Relaxed structures: P63/mmc Zr(10-11) on I4/mmm Gd2BiO2(103)

7 cells of Zr(10-11) on 4 of Gd2BiO2(103), with [1-10-1] along [010]; the film is strained by +4.4% and +0.0% in the plane and −2.1% along its normal. The learned potential PET-MAD placed the film on the substrate, for up to three pairs of terminations. DFT then relaxed up to 6 Å on each side of the interface, with the rest of the substrate held and the rest of the film rigid, and the same atoms of each slab alone.

The interface (Bi16Gd32O32Zr70), relaxed in r2SCAN+rVV10:
150
Lattice="-7.7642 0 0 0 -17.8379 0 0 0 35.84" pbc="T T F"
O -3.883 -14.156 6.965
O -0.001 -14.156 6.965
O -5.824 -5.237 6.965
O -1.942 -5.237 6.965
Gd -5.829 -13.345 7.653
Gd -1.947 -13.345 7.653
Gd -3.888 -4.426 7.653
Gd -0.006 -4.426 7.653
Gd -3.885 -16.206 7.81
Gd -0.003 -16.206 7.81
Bi -3.897 -10.383 7.768
Bi -0.014 -10.383 7.768
Gd -5.826 -7.287 7.81
Gd -1.944 -7.287 7.81
Bi -5.838 -1.465 7.768
Bi -1.955 -1.465 7.768
O -5.825 -15.39 8.44
O -1.943 -15.39 8.44
O -3.884 -6.471 8.44
O -0.002 -6.471 8.44
O -3.883 -16.553 9.946
O -0.001 -16.553 9.946
O -5.824 -7.634 9.946
O -1.942 -7.634 9.946
Bi -7.762 -12.79 10.627
Bi -3.88 -12.79 10.627
Gd -5.825 -9.762 10.635
Gd -1.943 -9.762 10.635
Bi -5.821 -3.871 10.627
Bi -1.939 -3.871 10.627
Gd -3.884 -0.843 10.635
Gd -0.002 -0.843 10.635
Gd -5.826 -15.74 10.677
Gd -1.944 -15.74 10.677
Gd -3.885 -6.821 10.677
Gd -0.003 -6.821 10.677
O -3.884 -8.919 11.352
O -0.002 -8.919 11.352
O -5.825 0 11.352
O -1.943 0 11.352
O -5.811 -10.196 12.831
O -1.932 -10.201 12.83
O -3.903 -1.325 12.85
O -0.009 -1.322 12.862
Bi -3.815 -15.325 13.429
Bi -0.007 -15.336 13.444
Gd -5.794 -12.374 13.403
Gd -1.921 -12.371 13.46
Bi -1.952 -6.434 13.534
Gd -3.942 -3.507 13.489
Gd -0.013 -3.506 13.504
Gd -7.754 -9.366 13.566
Gd -3.87 -9.352 13.557
Bi -5.853 -6.49 13.589
Gd -5.838 -0.458 13.569
Gd -1.959 -0.486 13.575
O -7.736 -11.526 14.205
O -3.863 -11.501 14.224
O -1.977 -2.675 14.271
O -5.85 -2.608 14.334
O -5.76 -12.926 15.588
O -1.909 -12.876 15.702
O -3.997 -4.173 15.765
O -0.019 -4.099 15.756
Gd -5.687 -15.095 16.069
Gd -3.857 -6.345 16.129
Gd -1.877 -15.06 16.195
Gd -0.069 -6.343 16.182
Gd -7.68 -12.103 16.347
Gd -3.876 -12.055 16.363
Gd -2.029 -3.322 16.388
Gd -5.889 -3.16 16.484
Bi -1.969 -9.21 16.645
Bi -3.588 -0.203 16.641
Bi -5.953 -9.253 16.827
O -7.672 -14.321 16.974
Bi -7.642 -0.094 16.957
O -3.811 -14.239 17.129
O -1.851 -5.539 17.391
O -6.309 -5.288 17.795
Zr -7.309 -14.692 18.948
Zr -5.292 -17.306 18.975
Zr -3.828 -9.458 19.007
Zr -5.833 -7.023 18.989
Zr -0.355 -4.621 18.976
Zr -4.101 -14.368 19.149
Zr -2.583 -6.627 19.2
Zr -2.787 -1.952 19.235
Zr -1.679 -11.826 19.277
Zr -0.345 -9.157 19.253
Zr -1.85 -16.98 19.378
Zr -6.151 -11.647 19.509
Zr -7.401 -1.731 19.548
Zr -5.067 -4.002 19.603
Zr -1.525 -14.352 21.274
Zr -0.207 -6.697 21.309
Zr -7.024 -16.874 21.426
Zr -3.635 -11.894 21.363
Zr -2.446 -4.131 21.371
Zr -4.803 -1.489 21.411
Zr -5.779 -9.217 21.458
Zr -2.587 -8.815 21.74
Zr -3.886 -16.394 21.758
Zr -6.059 -13.905 21.841
Zr -4.787 -6.241 21.787
Zr -0.446 -11.355 21.908
Zr -7.121 -3.714 21.871
Zr -1.603 -1.121 21.933
Zr -1.3 -16.496 23.781
Zr -3.518 -13.947 23.781
Zr -5.737 -11.399 23.781
Zr -0.191 -8.851 23.781
Zr -2.409 -6.303 23.781
Zr -4.627 -3.754 23.781
Zr -6.846 -1.206 23.781
Zr -5.935 -16.03 24.252
Zr -0.389 -13.482 24.252
Zr -2.607 -10.934 24.252
Zr -4.826 -8.385 24.252
Zr -7.044 -5.837 24.252
Zr -1.498 -3.289 24.252
Zr -3.717 -0.74 24.252
Zr -3.398 -16.071 26.155
Zr -5.616 -13.522 26.155
Zr -0.07 -10.974 26.155
Zr -2.289 -8.426 26.155
Zr -4.507 -5.878 26.155
Zr -6.725 -3.329 26.155
Zr -1.179 -0.781 26.155
Zr -0.305 -15.651 26.717
Zr -2.524 -13.103 26.717
Zr -4.742 -10.554 26.717
Zr -6.96 -8.006 26.717
Zr -1.415 -5.458 26.717
Zr -3.633 -2.91 26.717
Zr -5.851 -0.361 26.717
Zr -5.376 -15.545 28.44
Zr -7.594 -12.997 28.44
Zr -2.048 -10.449 28.44
Zr -4.267 -7.901 28.44
Zr -6.485 -5.352 28.44
Zr -0.939 -2.804 28.44
Zr -3.158 -0.256 28.44
Zr -0.112 -17.715 28.94
Zr -2.33 -15.167 28.94
Zr -4.548 -12.618 28.94
Zr -6.767 -10.07 28.94
Zr -1.221 -7.522 28.94
Zr -3.439 -4.974 28.94
Zr -5.658 -2.425 28.94

The strained slab of P63/mmc Zr(10-11) alone (Zr70), relaxed in r2SCAN+rVV10:
70
Lattice="-7.7642 0 0 0 -17.8379 0 0 0 23.04" pbc="T T F"
Zr -4.734 -17.454 6.584
Zr -6.953 -14.905 6.585
Zr -1.406 -12.357 6.585
Zr -3.626 -9.809 6.583
Zr -5.844 -7.261 6.585
Zr -0.298 -4.713 6.583
Zr -2.517 -2.164 6.585
Zr -1.752 -16.927 7.053
Zr -3.967 -14.38 7.053
Zr -6.186 -11.832 7.053
Zr -0.642 -9.282 7.053
Zr -2.858 -6.737 7.054
Zr -5.08 -4.184 7.054
Zr -7.294 -1.641 7.054
Zr -6.801 -16.983 8.82
Zr -1.255 -14.436 8.821
Zr -3.473 -11.887 8.82
Zr -5.693 -9.339 8.82
Zr -0.145 -6.791 8.82
Zr -2.364 -4.242 8.82
Zr -4.582 -1.694 8.821
Zr -3.78 -16.442 9.379
Zr -5.997 -13.894 9.379
Zr -0.451 -11.346 9.379
Zr -2.671 -8.797 9.379
Zr -4.888 -6.248 9.379
Zr -7.107 -3.701 9.379
Zr -1.56 -1.152 9.379
Zr -1.257 -16.544 11.28
Zr -3.475 -13.996 11.28
Zr -5.693 -11.447 11.28
Zr -0.148 -8.899 11.28
Zr -2.366 -6.351 11.28
Zr -4.584 -3.803 11.28
Zr -6.803 -1.254 11.28
Zr -5.892 -16.078 11.751
Zr -0.346 -13.53 11.751
Zr -2.564 -10.982 11.751
Zr -4.783 -8.434 11.751
Zr -7.001 -5.885 11.751
Zr -1.455 -3.337 11.751
Zr -3.673 -0.789 11.751
Zr -3.354 -16.119 13.654
Zr -5.573 -13.571 13.654
Zr -0.027 -11.022 13.654
Zr -2.245 -8.474 13.654
Zr -4.464 -5.926 13.654
Zr -6.682 -3.377 13.654
Zr -1.136 -0.829 13.654
Zr -0.262 -15.699 14.216
Zr -2.481 -13.151 14.216
Zr -4.699 -10.603 14.216
Zr -6.917 -8.054 14.216
Zr -1.371 -5.506 14.216
Zr -3.59 -2.958 14.216
Zr -5.808 -0.409 14.216
Zr -5.333 -15.593 15.939
Zr -7.551 -13.045 15.939
Zr -2.005 -10.497 15.939
Zr -4.223 -7.949 15.939
Zr -6.442 -5.4 15.939
Zr -0.896 -2.852 15.939
Zr -3.114 -0.304 15.939
Zr -0.069 -17.763 16.438
Zr -2.287 -15.215 16.438
Zr -4.505 -12.667 16.438
Zr -6.723 -10.118 16.438
Zr -1.178 -7.57 16.438
Zr -3.396 -5.022 16.438
Zr -5.614 -2.474 16.438
